Relaxed structures: amorphous SiO2/HfO2 with an oxide layer of 50% In and 50% Lu

Each slab has the added oxide between SiO2 below and HfO2 above. Learned potentials melted, quenched and relaxed it. DFT then relaxed only its middle, for up to 12 steps.

A slab (Hf24In4Lu4O108Si24), relaxed in r2SCAN:
164
Lattice="10.5 0 0 0 10.5 0 0 0 29" pbc="T T F"
O 4.816 9.271 5.289
O 5.303 1.534 5.415
O 2.946 6.941 5.512
O 7.318 10.379 5.5
O 1.127 8.597 5.603
O 5.71 4.229 5.716
Si 5.718 0.02 5.862
O 1.994 0.681 5.932
O 5.503 6.865 5.997
Si 4.252 7.87 6.004
O 0.053 6.23 6.079
O 7.854 5.862 6.214
Si 1.434 7.113 6.197
O 9.991 10.393 6.206
Si 5.011 2.874 6.297
O 3.381 3.003 6.263
O 0.699 2.908 6.372
Si 1.025 9.971 6.431
Si 8.499 0.38 6.512
O 8.59 2.023 6.489
Si 6.28 5.552 6.503
Si 2.096 2.129 6.688
Si 9.253 5.872 7.047
Si 9.8 2.844 7.219
O 5.594 0.103 7.485
O 3.852 8.416 7.471
O 9.397 4.352 7.585
O 5.571 2.79 7.841
O 1.685 7.072 7.817
O 1.512 9.627 7.961
O 8.112 10.235 7.955
O 6.005 5.307 8.104
O 2.183 1.842 8.293
O 9.069 6.907 8.31
Si 2.499 8.381 8.353
O 10.091 1.973 8.556
Si 6.66 10.375 8.667
Si 5.738 3.947 8.98
O 6.882 8.726 9.238
Si 0.987 1.89 9.437
Si 8.119 7.642 9.522
O 4.435 4.406 9.837
O 6.326 0.806 9.937
O 7.063 3.728 9.852
O 2.958 8.376 9.883
O 1.318 3.218 10.318
O 7.369 6.361 10.288
O 0.757 0.692 10.538
O 1.507 5.868 10.613
O 9.208 8.107 10.604
O 8.655 0.665 10.941
Si 7.327 4.909 10.929
Si 1.653 4.448 11.3
Si 4.37 5.072 11.307
Si 7.131 0.947 11.374
Si 3.217 8.143 11.443
Si 10.081 0.665 11.71
O 4.087 6.684 11.701
Lu 0.073 7.019 11.724
O 8.657 4.548 11.762
O 5.918 4.887 11.861
O 3.15 4.292 12.021
O 4.225 9.238 12.064
O 6.816 2.285 12.165
O 1.815 8.182 12.227
O 6.749 10.164 12.341
O 10.123 2.164 12.356
O 0.561 4.56 12.544
Si 9.719 3.655 12.736
O 10.08 9.998 12.84
Si 5.374 9.693 13.142
In 6.855 3.599 13.741
O 9.931 7.35 13.747
O 6.042 8.312 13.754
In 4.673 6.788 13.97
Lu 8.25 8.929 13.963
O 8.995 3.714 14.142
O 4.919 0.212 14.242
In 1.178 8.995 14.203
O 6.264 5.481 14.363
O 2.944 7.858 14.741
O 1.673 0.327 14.85
O 6.884 2.531 15.426
O 1.459 5.865 15.435
O 7.787 10.186 15.558
Hf 10.026 6.413 15.733
O 8.121 7.594 15.745
O 4.264 6.127 15.919
Si 2.723 6.736 15.989
Lu 5.784 0.9 16.074
O 0.238 8.299 16.115
O 0.459 2.751 16.247
O 8.39 5.057 16.218
Hf 6.707 6.055 16.324
Hf 1.912 1.351 16.43
Lu 8.762 2.961 16.428
O 3.78 2.097 16.635
Hf 7.999 9.072 17.31
O 2.407 7.352 17.457
O 10.377 5.673 17.624
O 2.291 10.196 17.649
O 6.283 10.05 17.739
O 9.764 10.361 17.698
O 5.956 4.89 17.756
O 6.796 7.364 17.901
O 6.245 2.168 17.994
O 2.822 4.613 17.972
Hf 4.528 3.445 18.146
In 0.837 3.832 18.089
Hf 0.826 8.77 18.074
O 9.318 2.705 18.505
O 9.351 8.012 18.523
O 1.391 1.9 18.67
Hf 9.798 0.988 19.338
Hf 2.768 6.23 19.34
Hf 6.058 0.737 19.375
Hf 6.048 6.165 19.422
Hf 2.772 0.608 19.475
O 4.212 2.031 19.498
Hf 9.803 6.298 19.477
O 4.405 7.263 19.461
O 1.119 7.468 19.605
O 7.984 0.071 19.82
O 4.546 4.745 19.901
O 0.896 4.91 19.938
O 7.995 5.423 19.873
O 4.468 10.067 19.919
O 0.907 10.152 19.894
O 2.717 0.885 21.548
O 6.213 0.882 21.549
O 9.718 0.881 21.554
O 2.719 6.135 21.556
O 6.215 6.132 21.559
O 9.714 6.131 21.558
O 6.213 3.607 21.75
O 9.718 3.604 21.749
O 6.216 8.854 21.748
O 9.714 8.855 21.745
O 2.712 3.608 21.75
O 2.713 8.86 21.753
Hf 0.965 4.72 22.043
Hf 4.464 4.722 22.043
Hf 7.967 4.721 22.041
Hf 0.964 9.972 22.035
Hf 4.466 9.969 22.036
Hf 7.964 9.97 22.035
Hf 2.714 2.132 23.135
Hf 6.213 2.134 23.133
Hf 9.715 2.135 23.136
Hf 2.714 7.385 23.14
Hf 6.216 7.383 23.14
Hf 9.715 7.387 23.137
O 0.972 0.839 23.508
O 4.466 0.839 23.508
O 7.958 0.842 23.506
O 0.971 6.092 23.512
O 4.465 6.089 23.518
O 7.967 6.091 23.514
O 0.963 3.279 23.568
O 4.461 3.279 23.564
O 7.966 3.281 23.561
O 0.96 8.532 23.562
O 4.466 8.529 23.561
O 7.966 8.533 23.561

A slab (Hf24In4Lu4O108Si24), relaxed in r2SCAN:
164
Lattice="10.5 0 0 0 10.5 0 0 0 29" pbc="T T F"
O 3.835 1.949 5.259
O 5.42 7.312 5.258
O 4.566 9.791 5.341
O 7.179 9.641 5.419
O 4.214 4.76 5.506
O 2.009 0.063 5.692
O 0.617 8.298 5.749
O 2.869 7.014 5.797
Si 5.799 8.831 5.824
O 9.753 10.49 5.751
Si 3.579 0.453 5.902
O 0.619 5.64 5.885
Si 4.319 6.324 6.001
O 7.817 1.751 6.108
Si 3.627 3.347 6.105
Si 8.202 0.136 6.231
Si 0.658 9.84 6.247
O 2.006 3.444 6.283
Si 1.352 7.005 6.345
O 9.778 3.491 6.393
Si 0.667 4.243 6.715
Si 8.435 2.931 7.093
O 5.976 8.555 7.417
O 3.978 0.544 7.48
O 4.425 3.103 7.501
O 7.401 4.099 7.616
O 4.625 6.351 7.604
O 8.092 10.269 7.826
O 0.725 9.852 7.856
O 1.272 7.04 7.979
Si 4.677 1.736 8.339
O 0.771 4.534 8.314
Si 5.634 7.336 8.43
O 8.822 2.155 8.46
O 6.238 1.427 8.663
Si 7.788 0.97 8.874
O 6.863 6.361 8.88
Si 7.051 4.761 9.055
Si 1.218 5.896 9.114
Si 1.22 9.807 9.425
O 2.065 0.658 9.587
O 4.752 7.858 9.669
O 2.219 8.588 9.736
O 4.137 2.009 9.823
O 2.691 6 9.802
O 5.758 4.175 9.873
O 8.319 4.431 10.021
O 0.131 6.258 10.263
Si 3.271 7.48 10.266
O 7.96 0.565 10.399
Si 3.195 1.035 10.653
O 0.209 9.883 10.736
Si 5.573 4.485 11.474
O 3.988 10.419 11.499
Si 8.382 4.396 11.628
O 5.739 6.048 11.658
O 2.467 1.905 11.824
Si 10.276 6.463 11.828
O 3.381 7.514 11.849
O 4.178 3.938 12.132
O 8.748 5.926 12.091
In 7.222 0.326 12.188
O 9.617 3.476 12.206
O 6.946 3.819 12.191
Si 10.488 9.524 12.326
O 0.04 7.917 12.385
O 0.685 5.517 12.774
Si 3.128 2.959 12.875
Hf 5.072 7.443 12.9
O 9.043 9.947 12.887
O 6.4 9.003 12.961
Si 0.197 4.081 13.294
O 1.679 3.397 13.544
O 1.067 10.076 13.495
Lu 3.248 10.491 13.454
O 3.91 2.05 13.949
O 3.769 8.504 14.139
O 7.273 1.005 14.152
O 5.194 6.179 14.392
In 7.734 9.41 14.607
O 9.985 3.894 14.742
Lu 8.091 2.587 15.499
O 4.38 10.386 15.573
O 9.914 1.309 15.699
Si 3.78 8.889 15.709
Hf 0.519 10.136 15.709
In 1.044 2.906 15.796
O 7.057 7.853 15.828
O 9.491 8.835 15.761
O 2.082 1.055 16.104
Lu 4.403 1.997 16.122
O 2.912 3.782 16.082
Hf 5.75 6.21 16.242
O 2.192 8.85 16.156
O 7.045 4.548 16.298
O 6.53 1.68 16.739
O 4.385 7.841 16.768
Hf 8.479 7.9 17.377
O 9.435 6.095 17.611
O 0.976 2.838 17.928
O 8.652 2.887 17.887
O 4.662 5.443 17.889
O 0.703 9.944 17.858
O 1.654 6.333 18.02
O 6.933 6.658 17.993
O 8.308 9.845 18.037
Lu 2.822 4.378 18.099
Hf 2.214 1.073 18.232
O 3.717 2.316 18.173
Hf 7.92 4.784 18.223
Hf 2.483 8.142 18.227
Hf 7.578 1.145 18.382
O 3.458 10.034 18.476
O 9.334 7.938 19.319
Hf 0.143 6.256 19.411
Hf 5.522 6.43 19.523
O 3.92 7.676 19.49
Hf 10.293 2.883 19.56
In 5.101 9.637 19.6
Hf 10.1 9.794 19.566
O 9.183 1.137 19.724
O 9.342 4.652 19.709
O 6.317 0.861 19.807
O 6.654 4.737 19.828
O 1.242 8.194 19.894
O 1.223 1.097 19.97
O 1.366 4.519 19.951
O 6.505 8.136 20.004
O 0.076 2.821 21.624
O 5.322 2.837 21.622
O 0.08 6.324 21.625
O 5.325 6.327 21.623
O 0.073 9.83 21.618
O 5.324 9.825 21.615
O 2.601 2.831 21.822
O 7.85 2.831 21.817
O 2.603 6.328 21.818
O 7.855 6.325 21.812
O 2.601 9.83 21.81
O 7.847 9.826 21.822
Hf 1.485 1.079 22.104
Hf 6.738 1.079 22.104
Hf 1.488 4.58 22.11
Hf 6.734 4.58 22.107
Hf 1.488 8.08 22.102
Hf 6.737 8.074 22.104
Hf 4.072 2.831 23.208
Hf 9.322 2.826 23.206
Hf 4.073 6.33 23.208
Hf 9.321 6.325 23.205
Hf 4.071 9.829 23.198
Hf 9.324 9.826 23.203
O 0.115 1.074 23.578
O 2.924 1.078 23.629
O 5.364 1.081 23.571
O 8.175 1.08 23.631
O 0.114 4.575 23.579
O 2.924 4.582 23.639
O 5.365 4.582 23.582
O 8.174 4.58 23.634
O 0.115 8.081 23.572
O 2.924 8.083 23.629
O 5.365 8.08 23.575
O 8.175 8.072 23.631

A slab (Hf24In4Lu4O108Si24), relaxed in r2SCAN:
164
Lattice="10.5 0 0 0 10.5 0 0 0 29" pbc="T T F"
O 3.696 0.195 5.281
O 1.957 2.213 5.319
O 0.95 10.071 5.368
O 6.264 9.827 5.481
Si 2.177 0.62 5.741
O 6.562 4.452 5.749
O 9.173 5.46 5.745
O 7.103 7.134 5.654
O 8.821 9.131 5.664
O 1.336 4.87 5.835
O 0.394 7.495 5.996
Si 5.102 0.3 6.137
O 3.919 3.954 6.093
Si 7.304 8.705 6.109
Si 2.313 3.588 6.185
Si 7.601 5.665 6.191
Si 10.387 9.056 6.152
O 5.554 1.892 6.257
Si 0.138 5.901 6.346
Si 5.445 3.518 6.551
O 2.238 0.575 7.349
O 4.855 10.169 7.622
O 2.057 3.175 7.732
O 6.982 8.707 7.723
O 10.259 9.547 7.695
O 7.612 5.646 7.814
O 0.058 5.784 7.96
O 5.776 3.847 8.141
Si 1.889 1.726 8.417
O 4.657 7.613 8.527
Si 5.565 8.991 8.487
O 0.335 1.472 8.813
O 2.807 5.76 8.805
Si 6.919 4.729 8.945
Si 10.296 10.442 9.023
Si 1.188 5.813 9.206
O 8.731 0.008 9.549
Si 4.246 6.307 9.466
O 2.834 1.539 9.736
O 5.731 5.619 9.706
O 6.085 9.759 9.824
O 7.685 3.773 9.908
O 1.008 7.215 10.012
O 0.729 4.62 10.235
O 0.605 9.755 10.24
Si 7.443 10.363 10.515
O 3.927 3.675 10.66
In 5.905 3.126 10.857
O 3.846 6.609 10.99
Si 1.19 8.472 10.999
O 7.13 1.302 11.229
Si 3.207 2.305 11.154
O 2.7 8.844 11.44
Si 10.472 4.455 11.666
O 7.717 9.268 11.71
O 9.283 5.568 11.776
O 9.81 3.046 12.143
O 6.999 6.714 12.14
Si 3.752 7.78 12.085
O 4.559 1.847 12.151
O 2.011 2.109 12.174
O 5.146 8.588 12.162
O 7.001 4.078 12.41
O 0.487 8.114 12.432
Si 6.684 8.264 12.444
Si 7.873 5.428 12.56
O 1.063 4.655 12.884
In 7.972 2.188 12.981
O 3.283 7.109 13.462
Si 4.706 2.276 13.787
Lu 0.774 2.515 13.751
Si 0.532 8.147 14.032
O 6.844 8.459 14.038
O 3.98 3.709 14.14
O 9.432 1.404 14.176
O 6.268 2.257 14.198
Lu 2.555 5.299 14.178
O 8.218 5.412 14.177
O 9.491 8.615 14.422
O 3.908 1.101 14.561
O 1.38 9.343 14.749
O 0.801 6.746 14.822
Si 7.999 8.452 15.101
O 1.054 3.954 15.596
Lu 9.982 0.072 15.662
O 1.297 1.282 15.692
In 9.956 5.4 15.668
Hf 3.005 10.321 15.68
In 6.871 5.164 15.817
O 4.476 8.988 15.872
O 7.997 7.12 16.043
O 8.017 9.643 16.171
O 8.582 4.077 16.453
Hf 1.304 2.635 17.251
O 5.775 6.273 17.267
O 3.214 1.286 17.396
O 9.748 1.466 17.424
O 6.22 3.798 17.381
O 2.609 9.333 17.506
O 9.949 6.566 17.591
O 2.963 6.669 17.606
Hf 4.56 8.069 17.581
O 10.109 9.281 17.575
O 6.424 1.345 17.809
Hf 8.067 2.662 17.892
O 2.892 3.794 17.87
Hf 8.372 8.167 17.882
O 6.453 8.709 18.016
Hf 4.669 2.637 18.07
Lu 1.185 7.887 18.075
O 0.129 3.853 18.353
Hf 3.079 5.406 19.142
Hf 6.305 5.385 19.07
Hf 2.821 0.072 19.161
Hf 10.005 0.204 19.153
O 8.025 4.212 19.22
Hf 9.773 5.337 19.2
O 4.524 9.447 19.206
Hf 6.387 10.387 19.195
O 1.234 1.515 19.37
O 8.302 9.556 19.39
O 4.762 4.138 19.473
O 8.079 6.752 19.474
O 8.319 1.561 19.639
O 1.194 6.346 19.634
O 4.677 6.69 19.607
O 1.154 9.424 19.619
O 4.6 1.439 19.666
O 2.92 0.309 21.273
O 6.424 0.31 21.273
O 9.923 0.309 21.274
O 2.927 5.56 21.273
O 6.429 5.559 21.27
O 9.925 5.559 21.272
O 2.928 2.837 21.473
O 6.43 2.838 21.47
O 9.928 2.837 21.471
O 2.927 8.088 21.467
O 6.426 8.087 21.465
O 9.927 8.087 21.468
Hf 1.176 1.725 21.759
Hf 4.68 1.727 21.758
Hf 8.177 1.725 21.759
Hf 1.177 6.976 21.755
Hf 4.676 6.976 21.753
Hf 8.177 6.975 21.752
Hf 2.928 4.311 22.86
Hf 6.43 4.314 22.858
Hf 9.927 4.311 22.859
Hf 2.926 9.563 22.858
Hf 6.425 9.56 22.857
Hf 9.925 9.562 22.858
O 1.174 0.357 23.232
O 4.674 0.358 23.229
O 8.175 0.358 23.234
O 1.178 5.606 23.228
O 4.68 5.608 23.227
O 8.177 5.611 23.23
O 1.177 3.165 23.287
O 4.681 3.167 23.284
O 8.178 3.168 23.284
O 1.176 8.416 23.28
O 4.677 8.416 23.281
O 8.174 8.417 23.277

A slab (Hf24In4Lu4O108Si24), relaxed in r2SCAN:
164
Lattice="10.5 0 0 0 10.5 0 0 0 29" pbc="T T F"
O 6.327 1.685 5.234
O 8.274 3.358 5.153
O 5.627 4.313 5.469
O 10.084 5.055 5.562
O 4.597 10.316 5.595
O 1.891 0.118 5.693
Si 6.782 3.162 5.725
O 0.167 2.249 5.868
Si 9.652 3.538 6.009
O 1.067 7.062 6.015
O 9.02 7.674 6.035
O 9.786 10.264 5.994
O 7.184 9.766 6.097
Si 5.993 0.391 6.162
O 3.271 8.268 6.234
O 3.303 5.57 6.31
Si 3.222 9.884 6.315
Si 0.534 0.724 6.397
Si 10.114 6.482 6.373
Si 8.67 9.215 6.525
Si 4.653 4.762 6.734
Si 2.508 6.942 6.727
O 6.888 3.154 7.353
O 4.352 3.371 7.571
O 9.363 3.619 7.592
O 5.704 0.952 7.686
O 5.41 5.811 7.7
O 3.261 10.345 7.867
O 0.81 0.624 8.026
O 9.987 6.098 7.965
O 8.748 9.251 8.147
Si 5.638 2.513 8.159
O 2.224 7.022 8.319
Si 9.175 4.836 8.631
O 6.569 7.898 8.645
Si 2.168 0.381 8.916
O 7.698 5.417 8.895
Si 6.348 6.304 8.9
Si 7.733 8.787 9.274
O 5.505 2.805 9.746
Si 2.27 7.921 9.684
O 1.844 9.471 9.709
O 6.987 10.061 9.856
O 2.429 1.55 9.952
O 9.795 4.313 10.047
O 3.809 7.761 10.179
O 3.932 5.015 10.364
O 8.527 7.904 10.4
O 5.966 6.375 10.512
Si 4.768 3.695 10.91
Si 4.381 6.476 10.932
O 1.423 7.211 10.854
Si 6.71 10.445 11.386
Si 2.312 2.034 11.515
Si 10.191 4.006 11.616
O 5.104 10.496 11.621
O 7.432 1.308 11.652
O 0.924 2.865 11.706
O 3.614 2.951 11.726
O 5.898 4.081 12.002
Si 8.471 8.064 12.005
O 0.255 5.422 12.21
Si 0.75 6.948 12.28
O 7.451 9.277 12.295
O 2.692 0.795 12.525
O 8.956 3.612 12.549
O 4.329 6.603 12.546
O 10.04 8.1 12.519
Si 4.218 0.265 12.972
O 8.046 6.846 12.989
Lu 7.196 2.622 13.11
Lu 6.255 5.871 13.173
O 1.501 7.147 13.688
O 5.083 1.423 13.816
O 4.181 9.445 13.859
In 3.463 7.56 14.362
O 6.579 4.418 14.645
O 8.328 1.725 14.836
Lu 9.484 7.361 14.811
O 7.929 8.875 15.009
O 9.913 5.259 15.118
O 5.433 6.798 15.297
O 3.051 5.351 15.36
O 10.449 9.286 15.632
Lu 8.581 3.676 15.78
Hf 8.533 0.076 15.927
In 5.079 1.268 15.877
Hf 4.904 4.589 15.91
Hf 1.163 4.972 16.047
O 2.737 8.665 15.956
O 3.697 2.895 16.18
O 6.541 10.422 16.317
O 0.15 3.17 16.415
Hf 6.584 8.182 16.425
Si 1.248 8.633 16.418
O 6.323 2.929 16.542
O 0.693 7.018 16.594
O 8.163 6.945 16.758
O 8.657 1.52 17.653
O 8.463 9.404 17.792
O 4.772 4.637 17.89
O 5.385 8.705 17.934
O 1.045 9.176 17.94
O 8.482 3.97 18.015
O 1.677 4.361 17.987
In 9.678 7.783 18.108
Hf 3.318 2.878 18.233
O 4.772 1.407 18.282
Hf 6.913 2.487 18.385
Hf 10.396 2.62 18.404
O 1.796 1.596 18.539
O 10.061 6.256 19.363
Hf 5.217 9.998 19.389
O 6.765 6.272 19.49
O 6.842 0.93 19.602
Hf 1.377 10.28 19.58
Hf 8.494 10.297 19.625
O 10.164 1.013 19.677
Hf 8.354 5.158 19.657
Hf 4.923 5.484 19.727
In 1.52 5.561 19.715
O 3.311 6.549 19.757
O 3.275 9.621 19.935
O 3.513 3.734 20.04
O 6.771 3.705 20.02
O 10.242 3.762 20.045
O 10.218 8.994 20.08
O 6.869 9.021 20.15
O 1.537 4.928 21.718
O 5.038 4.933 21.72
O 8.529 4.933 21.721
O 1.536 10.177 21.714
O 5.037 10.181 21.715
O 8.528 10.181 21.715
O 1.54 2.402 21.909
O 5.041 2.404 21.915
O 8.539 2.405 21.913
O 1.539 7.651 21.911
O 5.039 7.654 21.915
O 8.538 7.654 21.913
Hf 3.29 3.517 22.2
Hf 6.789 3.522 22.204
Hf 10.29 3.517 22.201
Hf 3.291 8.766 22.198
Hf 6.789 8.771 22.201
Hf 10.29 8.766 22.197
Hf 1.54 0.93 23.297
Hf 5.04 0.931 23.3
Hf 8.538 0.932 23.299
Hf 1.539 6.181 23.301
Hf 5.04 6.182 23.305
Hf 8.538 6.183 23.304
O 3.289 2.077 23.727
O 6.79 2.079 23.727
O 10.291 2.077 23.726
O 3.289 4.886 23.674
O 6.787 4.888 23.682
O 10.288 4.887 23.672
O 3.289 7.329 23.728
O 6.79 7.33 23.729
O 10.29 7.329 23.727
O 3.288 10.136 23.669
O 6.787 10.138 23.677
O 10.287 10.136 23.666

A slab (Hf24In4Lu4O108Si24), relaxed in r2SCAN:
164
Lattice="10.5 0 0 0 10.5 0 0 0 30" pbc="T T F"
O 10.432 10.447 5.492
O 2.629 0.649 5.593
O 0.204 5.222 5.59
O 7.85 9.579 5.616
O 2.8 4.302 5.71
O 0.784 2.546 5.771
O 5.471 4.987 5.822
O 8.093 5.905 5.781
O 9.876 7.841 5.944
O 6.049 7.687 5.975
O 5.212 10.276 5.989
Si 1.084 0.961 6.074
Si 1.238 4.073 6.172
Si 9.383 9.387 6.186
O 4.524 2.376 6.306
Si 6.55 6.152 6.288
Si 9.622 6.257 6.291
Si 4.257 4.004 6.405
Si 6.425 9.243 6.373
Si 4.026 0.804 6.462
O 1.032 0.646 7.662
O 1.184 4.244 7.784
O 9.28 9.691 7.791
O 6.723 6.075 7.883
O 9.85 6.064 7.91
O 3.598 0.367 7.995
O 4.113 4.438 7.963
O 6.734 9.429 7.976
O 4.291 7.418 8.268
Si 5.368 6.462 8.744
Si 8.024 10.09 8.739
Si 2.177 0.593 8.784
O 7.815 1.216 8.829
Si 0.467 5.274 8.803
O 5.628 2.714 9.109
O 2.757 2.218 9.168
Si 4.053 3.205 9.185
O 10.147 4.217 9.697
Si 6.888 2.081 9.837
O 1.36 6.245 9.758
O 1.865 10.313 10.094
O 8.133 9.345 10.196
O 5.456 5.976 10.278
O 7.706 3.324 10.41
O 3.98 3.877 10.664
Si 9.085 4.019 10.86
O 6.336 1.191 11.056
Si 1.737 6.761 11.274
Si 4.46 5.253 11.355
O 8.627 5.479 11.403
O 4.246 9.977 11.362
O 2.119 8.299 11.48
Si 2.612 9.832 11.472
O 3.106 6.022 11.759
Si 8.106 9.193 11.818
O 9.766 3.152 12.005
Si 5.507 0.219 12.064
O 0.454 6.461 12.233
O 9.2 10.275 12.345
O 6.615 9.546 12.403
O 8.55 7.751 12.505
Si 9.365 6.307 12.578
O 2.155 0.231 12.686
O 5.334 4.984 12.716
O 5.03 1.239 13.264
In 5.994 3.083 13.41
O 9.263 5.347 13.933
Si 9.749 10.286 13.863
O 7.836 2.466 13.971
Hf 9.775 3.224 13.952
O 1.398 3.514 14.006
O 0.306 9.061 14.081
O 10.446 1.207 14.269
Lu 2.218 1.257 14.431
In 5.238 6.129 14.769
O 8.453 10.041 14.852
O 3.272 5.485 14.963
O 5.654 4.131 15.208
Si 2.151 4.375 15.167
O 5.434 8.164 15.173
Si 0.212 8.408 15.571
O 9.338 7.536 15.667
O 3.206 0.016 15.782
O 2.876 3.037 15.935
Hf 7.477 8.474 15.936
Lu 7.842 1.459 15.959
O 9.338 3.255 16.003
O 1.403 7.469 16.049
O 0.993 4.918 16.192
O 7.033 6.435 16.219
Lu 9.107 5.354 16.36
O 0.105 9.728 16.524
O 6.491 10.123 16.511
Hf 4.589 9.464 16.623
O 5.989 2.148 16.855
Hf 4.668 3.585 16.858
Hf 1.573 6.467 17.791
O 2.9 8.557 17.824
Lu 1.14 3.344 17.891
O 8.351 1.249 18.016
O 1.702 1.262 17.986
O 2.851 4.767 17.958
O 5.263 5.142 17.973
O 5.312 8.006 17.982
O 8.03 8.139 17.964
Hf 1.274 9.805 18.1
O 7.935 4.885 18.212
O 10.479 5.306 18.409
Hf 6.66 6.526 18.4
O 0.334 7.88 18.663
O 4.741 10.478 18.717
In 6.338 1.451 18.849
O 4.683 2.885 19.005
In 3.271 1.339 19.442
O 10.17 2.941 19.393
O 10.252 10.138 19.456
Hf 4.048 8.329 19.564
Hf 9.13 8.447 19.571
Hf 4.056 4.882 19.679
O 2.679 6.613 19.719
Hf 9.14 1.291 19.788
Hf 8.987 4.489 19.811
O 2.309 3.205 19.913
O 2.389 9.955 19.983
O 5.298 6.61 20.053
O 7.73 10.125 20.066
O 8.092 6.627 20.201
O 7.726 2.716 20.251
O 5.258 8.81 21.232
O 0.19 4.945 21.406
O 0.276 1.27 21.535
O 5.457 4.71 21.509
O 0.224 8.207 21.496
O 5.61 1.375 21.647
O 2.876 4.879 21.649
O 2.798 8.341 21.59
O 2.816 1.223 21.735
Hf 1.976 3.087 21.877
O 8.071 4.58 21.939
Hf 1.769 6.542 21.896
Hf 6.802 10.036 21.883
Hf 1.687 10.037 21.96
Hf 7.012 6.406 22.067
O 8.046 8.432 22.11
O 8.121 0.947 22.535
Hf 6.923 2.885 23.025
Hf 4.286 8.314 23.004
Hf 9.649 4.765 23.123
Hf 4.405 5.015 23.158
Hf 9.708 8.107 23.161
Hf 4.338 1.128 23.257
Hf 9.883 1.428 23.256
O 3.562 3.092 23.328
O 0.646 3.091 23.403
O 5.634 6.844 23.441
O 0.455 6.517 23.465
O 3.142 6.632 23.494
O 5.581 9.851 23.453
O 8.515 6.457 23.584
O 0.054 10.002 23.609
O 3.031 9.974 23.566
O 6.094 4.37 23.945
O 8.733 3.037 23.965
O 5.863 1.818 24.265

A slab (Hf24In4Lu4O108Si24), relaxed in r2SCAN:
164
Lattice="10.5 0 0 0 10.5 0 0 0 29" pbc="T T F"
O 8.019 7.15 5.255
O 6.321 9.27 5.361
O 5.318 6.712 5.507
O 4.869 4.063 5.648
O 8.17 0.663 5.711
Si 6.573 7.713 5.833
O 5.598 1.404 5.883
O 0.346 6.641 5.902
Si 6.651 0.181 6.147
O 3.066 2.214 6.061
Si 4.449 5.534 6.248
O 2.818 5.676 6.154
O 0.367 1.914 6.299
Si 9.285 6.987 6.294
Si 4.62 2.615 6.38
O 8.524 3.012 6.48
Si 9.27 1.555 6.576
O 1.88 10.378 6.626
Si 1.857 1.486 6.858
Si 1.638 6.504 6.904
O 9.398 8.479 6.946
O 8.886 5.684 7.176
O 2.342 7.92 7.224
O 6.735 7.722 7.453
Si 8.494 4.187 7.592
O 6.513 10.289 7.745
O 4.791 5.529 7.843
O 9.37 0.597 7.899
Si 1.972 9.331 7.859
O 4.869 2.918 7.982
Si 9.541 9.507 8.202
O 7.057 4.287 8.293
O 2.27 1.735 8.445
O 1.124 5.967 8.371
O 9.59 3.572 8.62
Si 5.484 4.293 8.637
Si 6.81 8.898 8.563
O 0.569 9.319 8.695
O 3.149 9.835 8.851
O 8.336 9.055 9.251
Si 2.656 0.743 9.683
O 5.811 8.374 9.72
Si 0.955 6.226 9.966
Si 9.669 3.999 10.194
O 5.574 4.414 10.243
O 8.386 4.988 10.374
O 10.364 7.299 10.432
O 1.298 0.42 10.525
O 0.539 4.763 10.54
O 2.45 6.645 10.474
O 3.634 1.385 10.838
Si 6.933 4.837 11.086
O 9.491 2.788 11.225
Si 5.916 7.768 11.238
O 6.677 6.379 11.463
In 9.008 8.329 11.547
O 7.473 1.177 11.726
Si 2.859 7.404 11.832
O 2.363 8.929 11.841
O 4.473 7.578 11.921
O 6.952 8.828 11.907
Si 1.372 10.214 11.985
Si 8.236 2.47 12.211
O 7.18 3.756 12.253
Si 3.316 1.873 12.439
O 10.461 9.603 12.494
O 2.969 3.419 12.635
O 2.108 0.838 12.92
Lu 6.308 0.055 13.04
O 2.178 6.555 13.083
O 4.68 1.504 13.321
O 8.992 7.369 13.389
O 8.81 2.339 13.722
In 0.44 7.701 13.912
In 3.063 4.845 14.148
O 8.071 10.345 14.313
O 5.16 4.854 14.451
O 5.74 9.1 14.452
O 1.911 8.897 14.636
Si 8.485 1.293 14.927
In 5.227 2.819 14.984
Lu 7.763 8.294 15.088
Lu 3.966 8.954 15.414
O 7.039 1.864 15.585
O 3.201 3.126 15.589
O 3.665 6.437 15.661
O 9.874 1.113 15.767
O 9.995 8.261 15.766
O 6.375 6.759 15.92
O 2.842 0.293 16.023
Si 5.175 5.616 16.015
Hf 0.933 10.09 15.954
O 5.555 4.083 16.792
Hf 2.807 2.078 17.293
O 7.963 8.739 17.324
O 4.732 8.776 17.416
O 1.089 3.304 17.495
O 1.331 8.778 17.462
O 1.067 0.817 17.644
O 4.811 1.336 17.568
O 8.374 3.443 17.575
O 1.113 6.141 17.594
O 4.835 6.138 17.738
O 8.311 6.264 17.714
O 8.227 0.921 17.759
Hf 6.664 2.226 17.823
Hf 9.996 7.425 17.778
Lu 2.962 7.304 17.939
Hf 9.947 2.18 18.009
Hf 6.507 7.432 18
O 3.221 3.586 18.741
Hf 1.263 4.709 19.041
Hf 8.325 4.798 19.131
Hf 8.165 9.989 19.124
Hf 4.686 10.17 19.05
Hf 4.796 4.703 19.178
O 9.938 8.87 19.165
Hf 1.323 9.995 19.21
O 6.484 3.591 19.317
O 3.037 8.885 19.405
O 6.411 8.902 19.39
O 2.951 0.896 19.461
O 6.456 0.908 19.54
O 10.033 3.609 19.468
O 9.998 0.874 19.622
O 2.977 5.986 19.613
O 6.55 6.132 19.607
O 10.036 6.128 19.572
O 1.245 4.967 21.245
O 4.74 4.969 21.248
O 8.25 4.971 21.247
O 1.24 10.218 21.24
O 4.75 10.219 21.241
O 8.245 10.221 21.24
O 1.249 2.247 21.428
O 4.743 2.247 21.433
O 8.246 2.247 21.434
O 1.246 7.493 21.438
O 4.745 7.495 21.436
O 8.243 7.496 21.436
Hf 2.995 1.129 21.719
Hf 6.495 1.13 21.722
Hf 9.997 1.127 21.721
Hf 2.995 6.376 21.73
Hf 6.494 6.379 21.727
Hf 9.995 6.377 21.73
Hf 1.248 3.711 22.826
Hf 4.744 3.712 22.829
Hf 8.248 3.712 22.827
Hf 1.245 8.962 22.825
Hf 4.746 8.964 22.824
Hf 8.245 8.967 22.825
O 6.495 2.565 23.25
O 9.999 2.562 23.247
O 2.991 5.003 23.204
O 6.495 5.005 23.198
O 10 5.005 23.205
O 2.993 10.253 23.187
O 6.497 10.259 23.196
O 9.994 10.257 23.195
O 2.995 2.559 23.254
O 2.997 7.813 23.256
O 6.494 7.816 23.254
O 9.993 7.815 23.253
